Relaxed structures: C2/c Y2GeO5(10-1) on P63/mmc SrIn2P2(0001)

1 cell of Y2GeO5(10-1) on 6 of SrIn2P2(0001), with [010] along [1-100]; the film is strained by +4.6% and −4.3% in the plane and +0.5% along its normal. The learned potential PET-MAD placed the film on the substrate, for up to three pairs of terminations. DFT then relaxed up to 6 Å on each side of the interface, with the rest of the substrate held and the rest of the film rigid, and the same atoms of each slab alone.

The interface (16 Ge, 36 In, 80 O, 36 P, 18 Sr and 32 Y atoms), relaxed in r2SCAN+rVV10:
218
Lattice="0 7.1145 0 -12.3227 0 0 0 0 60.48" pbc="T T F"
In -10.269 1.188 7.198
In -6.162 1.188 7.198
In -2.054 1.188 7.198
In -8.216 4.745 7.198
In -4.108 4.745 7.198
In 0 4.745 7.198
P -8.215 2.374 8.41
P -4.108 2.374 8.41
P 0 2.374 8.41
P -10.269 5.932 8.41
P -6.161 5.932 8.41
P -2.054 5.932 8.41
Sr -8.215 0.002 10.337
Sr -4.107 0.002 10.337
Sr 0 0.002 10.337
Sr -10.269 3.559 10.337
Sr -6.161 3.559 10.337
Sr -2.054 3.559 10.337
P -10.269 1.186 12.32
P -6.161 1.186 12.32
P -2.054 1.186 12.32
P -8.215 4.743 12.32
P -4.108 4.743 12.32
P 0 4.743 12.32
In -8.215 2.372 13.454
In -4.108 2.372 13.454
In 0 2.372 13.454
In -10.269 5.929 13.454
In -6.161 5.929 13.454
In -2.054 5.929 13.454
In -8.215 2.372 16.233
In -4.108 2.372 16.233
In 0 2.372 16.233
In -10.269 5.929 16.233
In -6.161 5.929 16.233
In -2.054 5.929 16.233
P -10.269 1.186 17.368
P -6.161 1.186 17.368
P -2.054 1.186 17.368
P -8.215 4.743 17.368
P -4.108 4.743 17.368
P 0 4.743 17.368
Sr -8.215 0 19.314
Sr -4.108 0 19.314
Sr 0 0 19.314
Sr -10.269 3.557 19.314
Sr -6.161 3.557 19.314
Sr -2.054 3.557 19.314
P -8.215 2.372 21.26
P -4.108 2.372 21.26
P 0 2.372 21.26
P -10.269 5.929 21.26
P -6.161 5.929 21.26
P -2.054 5.929 21.26
In -10.269 1.186 22.394
In -6.161 1.186 22.394
In -2.054 1.186 22.394
In -8.215 4.743 22.394
In -4.108 4.743 22.394
In 0 4.743 22.394
In -10.269 1.186 25.173
In -6.161 1.186 25.173
In -2.054 1.186 25.173
In -8.215 4.743 25.173
In -4.108 4.743 25.173
In 0 4.743 25.173
P -8.215 2.372 26.308
P -4.108 2.372 26.308
P 0 2.372 26.308
P -10.269 5.929 26.308
P -6.161 5.929 26.308
P -2.054 5.929 26.308
Sr -4.077 0 28.187
Sr -6.209 3.515 28.228
Sr -2.041 3.49 28.239
Sr -8.203 7.1 28.237
Sr -10.214 3.607 28.335
Sr -12.3 7.07 28.252
P -10.232 1.14 30.027
P -4.123 4.609 30.031
P -6.07 1.165 30.057
P -8.187 4.735 30.321
P -2.051 1.187 30.465
P -12.317 4.734 30.48
In -6.068 5.958 30.995
In -2.209 5.845 31.071
In -12.137 2.251 31.193
In -8.203 2.088 31.491
In -4.233 2.358 31.644
In -10.099 6.061 31.752
O -2.682 4.985 33.074
O -5.583 5.601 33.114
O -11.655 2.793 33.254
O -8.959 4.188 33.612
Y -6.889 3.832 33.768
Y -0.637 4.588 33.826
Ge -4.109 5.303 34.051
Ge -10.242 3.251 34.24
O -0.422 6.636 34.264
O -6.585 1.813 34.37
Y -4.534 1.618 34.961
Y -10.678 6.897 34.952
O -4.657 3.974 35.084
O -3.707 6.65 35.088
O -9.825 1.879 35.232
O -11.059 4.507 35.219
O -2.389 1.891 35.634
O -8.601 6.599 35.715
O -1.427 4.591 35.973
Y -7.737 1.562 36.136
O -7.392 3.906 36.092
Y -1.596 6.909 36.07
Ge -1.952 3.107 36.8
Ge -8.081 5.372 36.83
O -5.518 1.789 36.901
O -11.741 6.732 36.87
Y -5.294 4.179 37.406
Y -11.462 4.321 37.449
O -0.524 2.54 37.608
O -6.669 6.01 37.619
O -3.193 3.544 37.918
O -9.337 4.9 37.928
O -1.721 0.024 38.333
O -7.868 1.372 38.379
O -10.541 2.407 38.54
O -4.362 6.09 38.542
Y -11.94 0.646 38.828
Y -5.769 0.755 38.824
O -5.519 3.158 39.346
Ge -9.156 1.835 39.418
O -11.676 5.357 39.35
Ge -2.99 6.693 39.418
Y -3.402 3.357 40.15
O -9.825 0.402 40.244
O -3.643 1.011 40.24
Y -9.561 5.181 40.158
O -8.75 3.051 40.6
O -2.589 5.49 40.611
O -1.287 3.029 40.766
O -7.449 5.469 40.773
O -0.233 0.391 41.137
O -6.375 1.004 41.133
Y -6.638 3.341 41.216
Y -0.475 5.159 41.225
Ge -0.889 1.823 41.959
O -4.525 3.164 42.025
O -10.68 5.355 42.027
Ge -7.047 6.684 41.957
Y -4.265 0.761 42.547
Y -10.432 0.65 42.55
O -11.827 2.461 42.785
O -5.669 6.117 42.828
O -2.151 1.349 43.048
O -8.332 7.111 43.033
O -6.908 3.608 43.455
O -0.726 4.963 43.472
O -9.554 2.497 43.724
O -3.39 5.956 43.676
Y -4.795 4.204 43.958
Y -10.947 4.313 43.954
O -4.53 1.8 44.48
Ge -8.168 3.136 44.548
Ge -2.011 5.393 44.548
O -10.697 6.715 44.476
Y -2.416 1.623 45.288
Y -8.579 6.914 45.28
O -2.68 3.959 45.374
O -8.82 4.569 45.37
O -7.766 1.933 45.741
O -1.605 6.609 45.73
O -0.303 1.911 45.903
O -6.464 6.586 45.897
O -5.41 3.948 46.267
O -11.553 4.561 46.263
Y -11.816 6.898 46.346
Y -5.653 1.602 46.355
Ge -12.224 3.127 47.087
Ge -6.066 5.38 47.089
O -3.535 1.798 47.157
O -9.702 6.721 47.155
Y -3.287 4.207 47.68
Y -9.442 4.318 47.677
O -4.682 6.018 47.915
O -10.847 2.56 47.958
O -1.171 3.565 48.18
O -7.322 4.955 48.201
O -5.854 1.453 48.566
O -12.021 7.09 48.556
O -8.54 2.462 48.822
O -2.383 6.054 48.837
Y -9.931 0.669 49.067
Y -3.767 0.749 49.072
Ge -7.131 1.878 49.638
Ge -0.97 6.66 49.633
O -3.535 3.254 49.653
O -9.687 5.281 49.653
O -7.778 0.389 50.365
O -1.621 1.036 50.355
Y -1.344 3.369 50.471
Y -7.505 5.173 50.482
O -6.727 3.043 50.872
O -0.559 5.498 50.868
O -10.551 0.433 51.247
O -4.387 0.988 51.254
O -11.645 3.109 51.487
Y -4.556 3.321 51.513
Y -10.716 5.213 51.508
O -5.481 5.428 51.5
O -2.552 2.966 52.267
O -8.719 5.574 52.275
Ge -11.177 1.671 52.416
Ge -5.014 6.868 52.428
Y -8.333 0.555 52.572
Y -2.17 0.868 52.565
O -6.313 0.563 53.224
O -0.151 0.862 53.216
O -9.734 2.005 53.309
O -3.57 6.538 53.32

The strained slab of C2/c Y2GeO5(10-1) alone (16 Ge, 80 O and 32 Y atoms), relaxed in r2SCAN+rVV10:
128
Lattice="0 7.1145 0 -12.3227 0 0 0 0 33.6" pbc="T T F"
O -11.561 2.852 6.769
O -8.817 3.977 6.845
O -2.654 4.33 6.843
O -5.401 5.449 6.765
Y -6.8 3.981 7.465
Y -0.637 4.323 7.463
Ge -10.118 3.196 7.659
Ge -3.958 5.109 7.656
O -6.417 1.888 7.796
O -0.252 6.416 7.792
Y -4.421 1.532 8.55
O -9.647 1.761 8.592
O -3.488 6.544 8.589
Y -10.582 6.772 8.553
O -4.575 3.858 8.811
O -10.735 4.446 8.814
O -2.255 1.817 9.188
O -8.415 6.488 9.191
Y -7.622 1.493 9.589
Y -1.46 6.811 9.583
O -7.351 3.827 9.686
O -1.19 4.477 9.682
O -5.441 1.611 10.408
Ge -1.843 2.99 10.411
Ge -8.004 5.316 10.415
O -11.604 6.695 10.409
Y -5.207 4.108 10.985
Y -11.366 4.196 10.989
O -0.434 2.394 11.224
O -6.592 5.913 11.222
O -3.116 3.416 11.489
O -9.276 4.892 11.494
O -7.797 1.293 11.876
O -1.637 7.008 11.864
O -10.446 2.316 12.091
O -4.283 5.983 12.104
Y -11.853 0.539 12.378
Y -5.682 0.648 12.375
O -5.432 3.051 12.896
O -11.588 5.25 12.9
Ge -9.069 1.729 12.969
Ge -2.903 6.586 12.968
Y -3.314 3.25 13.7
Y -9.474 5.074 13.708
O -9.738 0.295 13.794
O -3.555 0.904 13.79
O -8.663 2.945 14.15
O -2.502 5.383 14.162
O -1.199 2.922 14.317
O -7.361 5.362 14.323
O -0.145 0.284 14.687
O -6.288 0.897 14.683
Y -6.551 3.234 14.766
Y -0.388 5.053 14.776
Ge -0.802 1.716 15.51
Ge -6.959 6.577 15.507
O -4.437 3.057 15.575
O -10.593 5.248 15.578
Y -10.345 0.543 16.101
Y -4.177 0.654 16.098
O -11.74 2.354 16.335
O -5.582 6.01 16.379
O -2.063 1.242 16.599
O -8.244 7.004 16.584
O -6.821 3.502 17.006
O -0.639 4.856 17.022
O -3.302 5.849 17.226
O -9.466 2.39 17.274
Y -4.707 4.097 17.508
Y -10.859 4.206 17.505
O -4.443 1.693 18.03
O -10.609 6.608 18.027
Ge -8.08 3.029 18.098
Ge -1.924 5.286 18.099
Y -2.329 1.517 18.838
Y -8.492 6.807 18.83
O -2.593 3.852 18.925
O -8.733 4.462 18.92
O -7.679 1.826 19.292
O -1.517 6.502 19.28
O -6.377 6.48 19.447
O -0.216 1.805 19.453
O -5.323 3.841 19.817
O -11.465 4.454 19.814
Y -5.565 1.496 19.906
Y -11.728 6.791 19.896
Ge -12.137 3.02 20.637
Ge -5.979 5.273 20.64
O -3.448 1.691 20.708
O -9.615 6.615 20.705
Y -3.199 4.1 21.231
Y -9.355 4.211 21.228
O -10.759 2.453 21.509
O -4.594 5.911 21.465
O -1.083 3.458 21.731
O -7.234 4.848 21.751
O -5.767 1.347 22.117
O -11.934 6.983 22.106
O -8.453 2.355 22.372
O -2.295 5.948 22.387
Y -9.843 0.563 22.618
Y -3.679 0.642 22.622
Ge -7.043 1.772 23.188
O -3.447 3.147 23.203
O -9.6 5.174 23.204
Ge -0.882 6.553 23.184
O -7.691 0.282 23.915
O -1.533 0.929 23.905
Y -1.257 3.263 24.021
Y -7.418 5.066 24.032
O -6.639 2.936 24.422
O -0.472 5.391 24.419
O -10.463 0.326 24.797
O -4.3 0.881 24.804
O -11.557 3.002 25.038
Y -4.468 3.214 25.064
Y -10.628 5.106 25.059
O -5.393 5.321 25.05
O -2.465 2.86 25.817
O -8.631 5.467 25.825
Ge -11.09 1.564 25.967
Ge -4.927 6.762 25.979
Y -8.245 0.449 26.122
Y -2.083 0.761 26.116
O -6.225 0.456 26.774
O -0.063 0.755 26.766
O -9.646 1.899 26.859
O -3.482 6.431 26.871
